Relaxed point defects in In6WO12 (R-3)

Each is one defect in a periodic cell, named by the atoms that it adds and removes. Nearby atoms may have rearranged, and its site needn't be the most stable one. Unless it was free, the lattice is the bulk crystal's, which may come from another functional.

One interstitial Ni atom (In24NiO48W4, charge +1, atomic moments summing to 1 μB), loosely relaxed in r2SCAN:
77
Lattice="-4.7587 -8.2424 0 4.7587 -8.2424 0 0 -5.4949 11.9346" pbc="T T T"
W 4.752 -8.235 0
In 0.858 -13.019 0.204
In -2.216 -10.694 0.176
In 1.35 -9.217 0.224
O -1.157 -12.611 0.518
O 2.016 -11.146 0.592
O -0.841 -9.191 0.56
O 0.945 -15.149 1.038
O -4.087 -9.689 1.052
O 3.175 -8.093 1.077
O -0.909 -6.827 1.9
O 1.604 -5.657 1.89
O -0.566 -3.97 1.873
O 0.741 -12.748 2.415
O -1.999 -10.81 2.438
O 1.141 -9.373 2.479
In -1.403 -12.757 2.782
In 2.206 -11.334 2.842
In -0.858 -8.95 2.8
W -0.028 -5.478 2.831
In 1.284 -14.679 3.142
In -3.885 -10.276 3.17
In 2.552 -7.994 3.199
O -2.749 -8.363 3.526
O -0.905 -14.658 3.56
O 3.629 -9.927 3.551
O -1.791 -5.165 3.84
O 0.66 -6.956 4.059
O 0.988 -4.215 4.06
O -0.99 -12.211 4.942
O 1.642 -11.202 5.022
O -0.604 -9.451 4.98
Ni 0.001 -5.499 5.268
O 1.107 -14.809 5.389
O -3.816 -10.024 5.405
O 2.81 -8.127 5.427
In -2.524 -8.413 5.742
In -0.885 -14.447 5.786
In 3.513 -10.061 5.767
W -0.014 -10.967 6.018
In 2.32 -13.296 6.13
In -3.191 -11.842 6.222
In 0.931 -7.745 6.231
O 4.019 -12.06 6.402
O -1.052 -6.962 6.379
O -2.745 -13.884 6.544
O 0.531 -12.486 7.081
O -1.538 -10.727 7.131
O 1.01 -9.743 7.106
O 1.648 -16.513 7.843
O -0.783 -17.885 7.855
O -0.708 -15.069 7.886
O 2.741 -13.533 8.338
O -3.585 -12.079 8.405
O 0.837 -7.314 8.39
In 3.92 -11.705 8.738
In -1.349 -7.225 8.725
In -2.541 -14.031 8.769
W 0.03 -16.488 8.94
In 0.872 -13.044 9.198
In -2.198 -10.716 9.232
In 1.325 -9.215 9.204
O -1.135 -12.639 9.52
O 2.012 -11.156 9.494
O -0.872 -9.145 9.505
O 0.735 -17.903 10.019
O -1.586 -16.381 9.97
O 0.924 -15.169 10.012
O -0.947 -6.759 10.847
O -3.138 -13.936 10.878
O 4.124 -12.264 10.858
O 0.87 -12.798 11.406
O -1.969 -10.821 11.429
O 1.126 -9.335 11.386
In -1.365 -12.792 11.721
In 2.233 -11.259 11.704
In -0.875 -8.883 11.705

One interstitial Ni atom (In24NiO48W4, charge +3, atomic moments summing to 1 μB), relaxed in r2SCAN:
77
Lattice="-4.7587 -8.2424 0 4.7587 -8.2424 0 0 -5.4949 11.9346" pbc="T T T"
W -0.004 -16.479 0.02
In 0.877 -13.038 0.18
In -2.208 -10.687 0.19
In 1.353 -9.208 0.187
O -1.106 -12.604 0.576
O 1.997 -11.145 0.568
O -0.847 -9.18 0.591
O 0.947 -15.181 1.063
O -4.12 -9.707 1.073
O 3.162 -8.05 1.068
O -0.983 -6.785 1.867
O 1.633 -5.62 1.857
O -0.66 -4.006 1.915
O 0.895 -12.81 2.483
O -2.001 -10.826 2.489
O 1.146 -9.361 2.462
W 0.028 -5.517 2.704
In -1.289 -12.727 2.816
In 2.196 -11.246 2.802
In -0.84 -8.959 2.826
In 1.296 -14.73 3.169
In -3.882 -10.253 3.186
In 2.557 -7.986 3.183
O -0.904 -14.65 3.542
O -2.713 -8.365 3.548
O 3.631 -9.92 3.556
O 0.644 -6.96 3.983
O -1.44 -5.334 4.131
O 0.905 -4.294 4.106
O -1.087 -12.254 5.03
O 1.591 -11.294 4.981
O -0.55 -9.42 5.022
Ni 0.017 -5.503 5.292
O 1.081 -14.758 5.375
O -3.811 -10.001 5.387
O 2.769 -8.149 5.395
In -0.985 -14.46 5.745
In -2.521 -8.371 5.747
In 3.521 -10.073 5.759
W 0.011 -10.988 6.052
In 2.287 -13.292 6.224
In -3.155 -11.781 6.226
In 0.877 -7.867 6.194
O -3.087 -13.919 6.314
O -0.998 -6.871 6.328
O 4.005 -12.057 6.409
O 0.503 -12.466 7.136
O -1.538 -10.656 7.126
O 1.069 -9.814 7.118
O -0.755 -17.875 7.827
O 1.642 -16.394 7.81
O -0.855 -15.06 7.811
O 2.744 -13.518 8.366
O -3.541 -12.106 8.365
O 0.823 -7.348 8.35
In 3.957 -11.699 8.727
In -2.587 -14.056 8.774
In -1.342 -7.203 8.757
W 0.011 -16.464 8.912
In 0.883 -13.005 9.242
In -2.174 -10.725 9.233
In 1.333 -9.21 9.231
O -1.149 -12.66 9.513
O 2.052 -11.139 9.503
O -0.86 -9.137 9.513
O 0.753 -17.866 9.958
O -1.58 -16.384 9.964
O 0.858 -15.126 9.977
O -0.561 -20.469 10.857
O -3.153 -13.993 10.882
O -1.001 -6.737 10.866
O 0.876 -12.768 11.425
O -1.975 -10.83 11.416
O 1.14 -9.334 11.42
In -1.379 -12.816 11.682
In 2.306 -11.259 11.672
In -0.877 -8.874 11.694

One interstitial Ni atom (In24NiO48W4, charge +4), relaxed in HSE06:
77
Lattice="-4.7587 -8.2424 0 4.7587 -8.2424 0 0 -5.4949 11.9346" pbc="T T T"
W 0 -16.486 0.032
In 0.868 -13.04 0.19
In -2.211 -10.717 0.191
In 1.344 -9.214 0.189
O -1.117 -12.624 0.588
O 1.977 -11.141 0.591
O -0.858 -9.206 0.588
O 0.918 -15.181 1.08
O -4.093 -9.695 1.076
O 3.164 -8.092 1.075
O -0.958 -6.821 1.88
O 1.629 -5.668 1.884
O -0.665 -3.999 1.89
O 0.894 -12.81 2.496
O -2.023 -10.855 2.493
O 1.128 -9.31 2.498
W 0.001 -5.498 2.652
In -1.28 -12.737 2.817
In 2.154 -11.225 2.819
In -0.874 -9.012 2.815
In 1.264 -14.738 3.177
In -3.88 -10.215 3.177
In 2.608 -8.017 3.176
O -0.923 -14.653 3.558
O 3.633 -9.95 3.553
O -2.711 -8.36 3.556
O 0.564 -6.821 4.108
O -1.429 -5.32 4.11
O 0.871 -4.342 4.109
O -1.069 -12.25 5.035
O 1.629 -11.287 5.037
O -0.556 -9.437 5.035
Ni 0.001 -5.494 5.249
O 1.07 -14.759 5.371
O -3.799 -10.029 5.371
O 2.729 -8.177 5.371
In -1.005 -14.496 5.748
In 3.54 -10.104 5.747
In -2.536 -8.364 5.747
W -0.001 -10.988 6.075
In 2.26 -13.3 6.237
In -3.132 -11.789 6.239
In 0.874 -7.875 6.241
O -3.116 -13.92 6.278
O 4.097 -12.222 6.274
O -0.978 -6.824 6.269
O 0.502 -12.469 7.147
O -1.531 -10.687 7.152
O 1.027 -9.814 7.152
O -0.728 -17.956 7.792
O 1.645 -16.379 7.792
O -0.909 -15.116 7.794
O 2.753 -13.501 8.359
O -3.55 -12.119 8.363
O 0.797 -7.351 8.365
In -2.606 -14.067 8.78
In 3.969 -11.71 8.781
In -1.365 -7.195 8.783
W -0.001 -16.485 8.905
In 0.88 -12.996 9.243
In -2.18 -10.748 9.248
In 1.297 -9.225 9.25
O -1.158 -12.687 9.516
O 2.052 -11.142 9.519
O -0.892 -9.139 9.524
O 0.743 -17.88 9.941
O -1.58 -16.43 9.943
O 0.838 -15.144 9.941
O -0.578 -20.48 10.884
O 3.752 -14.991 10.884
O -3.169 -13.982 10.883
O 0.875 -12.789 11.424
O -1.995 -10.85 11.429
O 1.122 -9.339 11.432
In -1.381 -12.837 11.674
In 2.293 -11.269 11.678
In -0.906 -8.874 11.68

One interstitial Ni atom (In24NiO48W4, charge +3, atomic moments summing to 1 μB), loosely relaxed in HSE06:
77
Lattice="-4.7587 -8.2424 0 4.7587 -8.2424 0 0 -5.4949 11.9346" pbc="T T T"
W -0.008 -16.474 0.03
In 0.883 -13.027 0.191
In -2.202 -10.693 0.199
In 1.345 -9.211 0.193
O -1.101 -12.599 0.571
O 1.998 -11.144 0.569
O -0.846 -9.183 0.591
O 0.892 -15.154 1.075
O -4.065 -9.67 1.082
O 3.169 -8.106 1.085
O -0.973 -6.783 1.843
O 1.63 -5.602 1.843
O -0.662 -4.006 1.914
O 0.895 -12.804 2.491
O -2 -10.831 2.498
O 1.139 -9.37 2.465
W 0.027 -5.525 2.686
In -1.283 -12.728 2.809
In 2.203 -11.244 2.793
In -0.842 -8.965 2.824
In 1.264 -14.73 3.175
In -3.872 -10.227 3.182
In 2.546 -7.997 3.191
O -0.926 -14.649 3.552
O 3.637 -9.93 3.564
O -2.703 -8.349 3.551
O 0.645 -6.965 3.944
O -1.417 -5.345 4.12
O 0.89 -4.335 4.115
O -1.066 -12.253 5.034
O 1.565 -11.274 4.973
O -0.567 -9.433 5.036
Ni 0.023 -5.515 5.269
O 1.074 -14.746 5.375
O -3.79 -10.011 5.375
O 2.752 -8.162 5.394
In -1 -14.48 5.752
In 3.554 -10.063 5.761
In -2.528 -8.353 5.751
W 0.014 -10.994 6.04
In 2.297 -13.298 6.23
In -3.155 -11.791 6.234
In 0.873 -7.869 6.215
O -3.09 -13.919 6.295
O -0.981 -6.856 6.291
O 3.988 -12.044 6.41
O 0.555 -12.435 7.145
O -1.54 -10.713 7.133
O 1.022 -9.792 7.131
O -0.735 -17.864 7.821
O 1.646 -16.375 7.804
O -0.865 -15.057 7.813
O 2.754 -13.528 8.373
O -3.554 -12.111 8.373
O 0.815 -7.335 8.362
In 3.951 -11.706 8.722
In -2.591 -14.053 8.785
In -1.346 -7.204 8.78
W 0.011 -16.464 8.919
In 0.89 -13 9.239
In -2.171 -10.737 9.226
In 1.319 -9.207 9.229
O -1.141 -12.669 9.511
O 2.061 -11.126 9.499
O -0.874 -9.142 9.517
O 0.753 -17.856 9.952
O -1.576 -16.378 9.954
O 0.865 -15.126 9.967
O -3.156 -13.943 10.895
O 4.156 -12.253 10.866
O -0.962 -6.763 10.888
O 0.894 -12.774 11.422
O -1.988 -10.84 11.413
O 1.14 -9.32 11.418
In -1.368 -12.821 11.668
In 2.304 -11.243 11.659
In -0.884 -8.891 11.688

One interstitial Ni atom (In24NiO48W4, charge +2, atomic moments summing to 1.9 μB), loosely relaxed in HSE06:
77
Lattice="-4.7587 -8.2424 0 4.7587 -8.2424 0 0 -5.4949 11.9346" pbc="T T T"
W 0.009 -16.471 0.021
In 0.875 -13.021 0.201
In -2.198 -10.708 0.199
In 1.356 -9.205 0.194
O -1.121 -12.62 0.563
O 1.994 -11.138 0.567
O -0.848 -9.181 0.562
O 0.913 -15.163 1.076
O -4.073 -9.686 1.064
O 3.165 -8.092 1.069
O -0.915 -6.805 1.855
O 1.618 -5.626 1.862
O -0.675 -4.02 1.868
O 0.856 -12.781 2.466
O -1.976 -10.815 2.461
O 1.143 -9.348 2.465
W 0.008 -5.487 2.743
In -1.327 -12.739 2.807
In 2.196 -11.254 2.805
In -0.848 -8.949 2.799
In 1.326 -14.688 3.193
In -3.865 -10.267 3.186
In 2.556 -7.98 3.188
O -0.903 -14.648 3.558
O 3.638 -9.929 3.551
O -2.711 -8.358 3.552
O 0.656 -6.91 4.026
O -1.55 -5.338 4.029
O 0.919 -4.209 4.029
O -1.035 -12.235 4.995
O 1.614 -11.255 4.993
O -0.556 -9.461 4.987
Ni 0.008 -5.484 5.338
O 1.074 -14.776 5.403
O -3.806 -10.003 5.399
O 2.762 -8.161 5.403
In -0.97 -14.477 5.763
In 3.533 -10.078 5.759
In -2.531 -8.381 5.761
W 0.008 -10.974 6.021
In 2.294 -13.307 6.206
In -3.146 -11.797 6.202
In 0.887 -7.828 6.215
O -2.932 -13.894 6.416
O 3.999 -12.068 6.412
O -1.042 -6.981 6.41
O 0.539 -12.458 7.112
O -1.537 -10.701 7.118
O 1.014 -9.778 7.119
O -0.776 -17.885 7.841
O 1.626 -16.448 7.844
O -0.823 -15.088 7.845
O 2.744 -13.528 8.365
O -3.564 -12.075 8.366
O 0.845 -7.337 8.374
In -2.582 -14.023 8.733
In 3.941 -11.702 8.731
In -1.337 -7.215 8.739
W 0.007 -16.475 8.929
In 0.881 -13.009 9.219
In -2.191 -10.718 9.225
In 1.331 -9.209 9.229
O -1.146 -12.654 9.501
O 2.04 -11.139 9.502
O -0.868 -9.144 9.509
O 0.741 -17.884 9.983
O -1.581 -16.407 9.986
O 0.86 -15.133 9.983
O -3.166 -13.918 10.862
O 4.143 -12.258 10.861
O -0.963 -6.763 10.869
O 0.882 -12.78 11.402
O -1.99 -10.837 11.41
O 1.133 -9.331 11.413
In -1.357 -12.807 11.675
In 2.279 -11.257 11.68
In -0.886 -8.878 11.685

One interstitial Ni atom (In24NiO48W4, charge +1, atomic moments summing to 1 μB), loosely relaxed in HSE06:
77
Lattice="-4.7587 -8.2424 0 4.7587 -8.2424 0 0 -5.4949 11.9346" pbc="T T T"
W 4.752 -8.235 0.005
In 0.859 -13.011 0.207
In -2.21 -10.699 0.184
In 1.344 -9.222 0.228
O -1.156 -12.615 0.518
O 2.02 -11.145 0.593
O -0.845 -9.189 0.562
O 0.924 -15.144 1.046
O -4.068 -9.672 1.059
O 3.18 -8.115 1.084
O -0.888 -6.827 1.895
O 1.604 -5.635 1.881
O -0.577 -3.99 1.863
O 0.749 -12.748 2.416
O -1.997 -10.812 2.443
O 1.141 -9.375 2.48
In -1.397 -12.759 2.779
In 2.212 -11.339 2.846
In -0.857 -8.956 2.797
W -0.019 -5.477 2.833
In 1.287 -14.675 3.148
In -3.878 -10.271 3.177
In 2.548 -7.998 3.205
O -2.737 -8.357 3.534
O -0.907 -14.661 3.561
O 3.631 -9.937 3.559
O -1.779 -5.182 3.828
O 0.672 -6.945 4.039
O 0.975 -4.204 4.043
O -0.973 -12.217 4.941
O 1.633 -11.201 5.023
O -0.614 -9.475 4.974
Ni -0.003 -5.492 5.261
O 1.104 -14.793 5.393
O -3.811 -10.021 5.409
O 2.79 -8.136 5.427
In -2.529 -8.401 5.745
In -0.897 -14.464 5.78
In 3.519 -10.061 5.769
W -0.02 -10.97 6.004
In 2.328 -13.296 6.147
In -3.207 -11.844 6.226
In 0.919 -7.734 6.233
O 3.996 -12.043 6.415
O -1.058 -6.984 6.386
O -2.734 -13.868 6.544
O 0.561 -12.467 7.083
O -1.544 -10.76 7.124
O 0.978 -9.724 7.097
O 1.644 -16.505 7.848
O -0.779 -17.884 7.862
O -0.72 -15.084 7.882
O 2.744 -13.539 8.349
O -3.588 -12.07 8.402
O 0.846 -7.311 8.385
In 3.918 -11.711 8.739
In -1.342 -7.225 8.722
In -2.546 -14.019 8.759
W 0.026 -16.485 8.943
In 0.881 -13.035 9.201
In -2.195 -10.72 9.233
In 1.322 -9.211 9.202
O -1.129 -12.646 9.519
O 2.018 -11.147 9.497
O -0.875 -9.144 9.506
O 0.741 -17.899 10.016
O -1.582 -16.392 9.974
O 0.911 -15.163 10.01
O -3.143 -13.912 10.877
O 4.111 -12.278 10.861
O -0.927 -6.77 10.851
O 0.882 -12.803 11.404
O -1.982 -10.83 11.423
O 1.128 -9.32 11.381
In -1.355 -12.793 11.713
In 2.228 -11.249 11.698
In -0.879 -8.895 11.701

One interstitial Ni atom (In24NiO48W4), loosely relaxed in HSE06:
77
Lattice="-4.7587 -8.2424 0 4.7587 -8.2424 0 0 -5.4949 11.9346" pbc="T T T"
In 0.876 -13.008 0.21
In -2.202 -10.714 0.206
In 1.342 -9.218 0.235
O -1.124 -12.596 0.508
O 2.017 -11.143 0.572
O -0.856 -9.17 0.554
O 0.921 -15.134 1.045
O -4.019 -9.65 1.056
O 3.195 -8.157 1.075
O -0.851 -6.803 1.917
O 1.703 -5.663 1.893
O -0.532 -3.916 1.881
O 0.791 -12.759 2.419
O -1.988 -10.823 2.433
O 1.136 -9.371 2.462
In -1.374 -12.775 2.776
In 2.233 -11.317 2.837
In -0.877 -8.946 2.754
W 0.035 -5.47 2.919
In 1.283 -14.694 3.152
In -3.905 -10.328 3.154
In 2.565 -7.979 3.182
O -2.763 -8.38 3.536
O -0.853 -14.684 3.555
O 3.62 -9.896 3.56
O -1.727 -5.098 3.792
O 0.802 -6.962 4.033
O 0.992 -4.182 4.033
O -0.645 -9.61 4.849
O -0.885 -12.314 4.925
Ni -0.824 -6.31 4.877
O 1.649 -11.225 5.043
O 1.152 -14.777 5.421
O -3.876 -10.061 5.41
O 2.86 -8.079 5.454
In -0.848 -14.395 5.789
In 3.449 -10.02 5.777
In -2.632 -8.466 5.77
W -0.089 -10.943 5.979
In 2.321 -13.172 6.207
In -3.454 -11.988 6.162
In 1.041 -7.609 6.306
O -1.026 -7.333 6.498
O -2.736 -13.888 6.555
O 3.924 -11.892 6.573
O 0.933 -9.691 7.049
O 0.548 -12.452 7.117
O -1.616 -10.813 7.051
O -0.891 -17.784 7.911
O 1.597 -16.557 7.885
O -0.693 -15.03 7.918
O 2.76 -13.578 8.363
O -3.605 -12.089 8.409
O 0.89 -7.297 8.452
In -1.347 -7.265 8.73
In -2.527 -13.984 8.785
In 3.918 -11.673 8.784
W -0.005 -16.469 8.97
In 0.883 -13.044 9.198
In -2.216 -10.712 9.192
In 1.33 -9.222 9.186
O -1.121 -12.609 9.53
O 2.012 -11.149 9.505
O -0.87 -9.17 9.498
O 0.709 -17.936 10.006
O -1.577 -16.34 10.032
O 0.933 -15.167 10.038
O -3.138 -13.843 10.879
O 4.071 -12.284 10.882
O -0.871 -6.798 10.852
O 0.883 -12.8 11.401
O -1.976 -10.818 11.414
O 1.141 -9.327 11.363
In -1.336 -12.761 11.731
In 2.223 -11.242 11.737
In -0.859 -8.924 11.737
W -4.752 -13.736 11.932
